Relaxed structures from a DFT study of atomic O adsorbed on Ni-terminated δ-Ni2Si(100) (axes b < a < c)

They can include metastable forms and reference structures, such as a clean host or a free molecule. Learned potentials proposed many of the starting structures, and made any amorphous part.

A slab (Ni48OSi24), relaxed in rev-vdW-DF2 with the first 32 atoms held:
73
Lattice="10.2355 0 0 -0.551 10.2207 0 0 0 20" pbc="T T F"
Ni 0.311 1.679 6
Ni 7.85 4.234 6
Ni 5.154 6.789 6
Ni 2.457 9.344 6
Ni 4.737 0.949 6.646
Ni 2.041 3.504 6.646
Ni 9.58 6.059 6.646
Ni 6.883 8.614 6.646
Si 9.008 0.055 6.872
Si 6.311 2.61 6.872
Si 3.615 5.165 6.872
Si 0.918 7.72 6.872
Si 2.542 1.332 7.232
Si -0.155 3.887 7.232
Si 7.384 6.443 7.232
Si 4.687 8.998 7.232
Ni 8.507 2.226 7.459
Ni 5.81 4.782 7.459
Ni 3.114 7.337 7.459
Ni 0.417 9.892 7.459
Ni 6.777 0.401 8.104
Ni 4.081 2.956 8.104
Ni 1.384 5.511 8.104
Ni 8.923 8.067 8.104
Ni 0.762 2.154 8.508
Ni 8.3 4.709 8.508
Ni 5.604 7.264 8.508
Ni 2.907 9.819 8.508
Ni 9.268 0.329 9.154
Ni 6.571 2.884 9.154
Ni 3.874 5.439 9.154
Ni 1.178 7.994 9.154
Si 4.994 1.223 9.344
Si 2.3 3.775 9.344
Si 9.834 6.334 9.328
Si 7.144 8.883 9.328
Si 8.727 2.476 9.787
Si 6.03 5.014 9.777
Si 3.351 7.57 9.787
Si 0.646 10.134 9.787
Ni 2.768 1.571 9.92
Ni 0.079 4.138 9.913
Ni 4.925 9.245 9.913
Ni 7.618 6.69 9.954
Ni 7.192 0.846 10.542
Ni 4.47 3.367 10.517
Ni 1.806 5.95 10.542
Ni 9.351 8.519 10.548
Ni 0.326 1.719 11.047
Ni 2.497 9.362 11.047
Ni 7.887 4.313 11.068
Ni 5.231 6.83 11.068
Ni 9.543 6.101 11.548
Ni 6.927 8.58 11.548
Ni 4.708 0.902 11.573
Ni 1.996 3.472 11.573
Si 8.963 0.028 12.19
Si 2.51 1.299 12.24
Ni 8.46 2.23 12.218
Si -0.193 3.91 12.232
Ni 5.712 4.678 12.165
Ni 3.119 7.29 12.218
Si 0.893 7.674 12.19
Si 4.712 8.961 12.232
Ni 0.39 9.863 12.222
Si 6.215 2.499 12.297
Si 3.509 5.063 12.297
Si 7.254 6.306 12.319
Ni 6.763 0.343 12.885
Ni 4.011 2.883 12.899
Ni 1.327 5.494 12.885
Ni 8.945 8.09 12.983
O 7.784 6.865 13.758

A slab (Ni48OSi24), relaxed in rev-vdW-DF2 with the first 32 atoms held:
73
Lattice="10.2355 0 0 -0.551 10.2207 0 0 0 20" pbc="T T F"
Ni 0.311 1.679 6
Ni 7.85 4.234 6
Ni 5.154 6.789 6
Ni 2.457 9.344 6
Ni 4.737 0.949 6.646
Ni 2.041 3.504 6.646
Ni 9.58 6.059 6.646
Ni 6.883 8.614 6.646
Si 9.008 0.055 6.872
Si 6.311 2.61 6.872
Si 3.615 5.165 6.872
Si 0.918 7.72 6.872
Si 2.542 1.332 7.232
Si -0.155 3.887 7.232
Si 7.384 6.443 7.232
Si 4.687 8.998 7.232
Ni 8.507 2.226 7.459
Ni 5.81 4.782 7.459
Ni 3.114 7.337 7.459
Ni 0.417 9.892 7.459
Ni 6.777 0.401 8.104
Ni 4.081 2.956 8.104
Ni 1.384 5.511 8.104
Ni 8.923 8.067 8.104
Ni 0.762 2.154 8.508
Ni 8.3 4.709 8.508
Ni 5.604 7.264 8.508
Ni 2.907 9.819 8.508
Ni 9.268 0.329 9.154
Ni 6.571 2.884 9.154
Ni 3.874 5.439 9.154
Ni 1.178 7.994 9.154
Si 4.997 1.215 9.337
Si 2.3 3.772 9.318
Si 7.137 8.892 9.332
Si 9.842 6.346 9.371
Si 8.73 2.486 9.778
Si 6.06 5.02 9.781
Si 3.345 7.582 9.771
Si 0.651 10.122 9.796
Ni 2.771 1.569 9.927
Ni 0.097 4.163 9.913
Ni 7.619 6.694 9.926
Ni 4.912 9.242 9.925
Ni 7.187 0.861 10.538
Ni 4.532 3.364 10.522
Ni 9.306 8.519 10.539
Ni 1.825 6.023 10.601
Ni 0.323 1.746 11.014
Ni 7.964 4.336 11.047
Ni 5.134 6.794 11.058
Ni 2.435 9.239 11.129
Ni 2.016 3.449 11.539
Ni 6.823 8.574 11.547
Ni 4.669 0.866 11.563
Ni 9.651 6.094 11.629
Si 3.624 5.023 12.028
Si 8.869 0.02 12.229
Ni 8.456 2.239 12.21
Si -0.139 3.87 12.238
Ni 5.851 4.711 12.206
Ni 0.31 9.918 12.194
Si 2.508 1.27 12.259
Si 6.208 2.48 12.265
Si 7.39 6.426 12.251
Si 4.66 8.933 12.251
Si 0.815 7.761 12.447
Ni 3.194 7.212 12.492
Ni 6.701 0.331 12.897
Ni 4.027 2.885 12.872
Ni 8.813 8.093 12.892
Ni 1.476 5.346 12.97
O 1.693 7.108 13.725

A slab (Ni48OSi24), relaxed in rev-vdW-DF2 with the first 32 atoms held:
73
Lattice="10.2355 0 0 -0.551 10.2207 0 0 0 20" pbc="T T F"
Ni 0.311 1.679 6
Ni 7.85 4.234 6
Ni 5.154 6.789 6
Ni 2.457 9.344 6
Ni 4.737 0.949 6.646
Ni 2.041 3.504 6.646
Ni 9.58 6.059 6.646
Ni 6.883 8.614 6.646
Si 9.008 0.055 6.872
Si 6.311 2.61 6.872
Si 3.615 5.165 6.872
Si 0.918 7.72 6.872
Si 2.542 1.332 7.232
Si -0.155 3.887 7.232
Si 7.384 6.443 7.232
Si 4.687 8.998 7.232
Ni 8.507 2.226 7.459
Ni 5.81 4.782 7.459
Ni 3.114 7.337 7.459
Ni 0.417 9.892 7.459
Ni 6.777 0.401 8.104
Ni 4.081 2.956 8.104
Ni 1.384 5.511 8.104
Ni 8.923 8.067 8.104
Ni 0.762 2.154 8.508
Ni 8.3 4.709 8.508
Ni 5.604 7.264 8.508
Ni 2.907 9.819 8.508
Ni 9.268 0.329 9.154
Ni 6.571 2.884 9.154
Ni 3.874 5.439 9.154
Ni 1.178 7.994 9.154
Si 9.839 6.332 9.347
Si 7.141 8.888 9.347
Si 4.982 1.229 9.351
Si 2.308 3.763 9.351
Si 8.74 2.461 9.785
Si 6.044 5.028 9.781
Si 3.335 7.582 9.785
Si 0.642 10.129 9.789
Ni 0.086 4.132 9.919
Ni 7.623 6.694 9.926
Ni 4.919 9.252 9.919
Ni 2.762 1.564 10.017
Ni 7.179 0.842 10.533
Ni 4.503 3.402 10.523
Ni 1.803 5.936 10.533
Ni 9.361 8.528 10.567
Ni 0.362 1.714 11.014
Ni 7.891 4.251 11.038
Ni 5.169 6.831 11.037
Ni 2.49 9.396 11.014
Ni 4.728 0.951 11.596
Ni 2.043 3.494 11.596
Ni 9.542 5.992 11.573
Ni 6.818 8.573 11.573
Ni 8.508 2.167 12.187
Ni 5.802 4.772 12.188
Ni 3.054 7.334 12.186
Si 0.813 7.611 12.21
Si 8.355 10.164 12.21
Si 6.298 2.556 12.279
Si -0.144 3.829 12.259
Si 3.562 5.148 12.279
Si 7.358 6.415 12.251
Si 4.628 9.005 12.258
Ni 0.338 9.808 12.3
Si 2.646 1.441 12.434
Ni 6.741 0.355 12.9
Ni 4.153 3.033 12.903
Ni 1.34 5.472 12.9
Ni 8.843 7.982 12.905
O 1.847 0.596 13.553
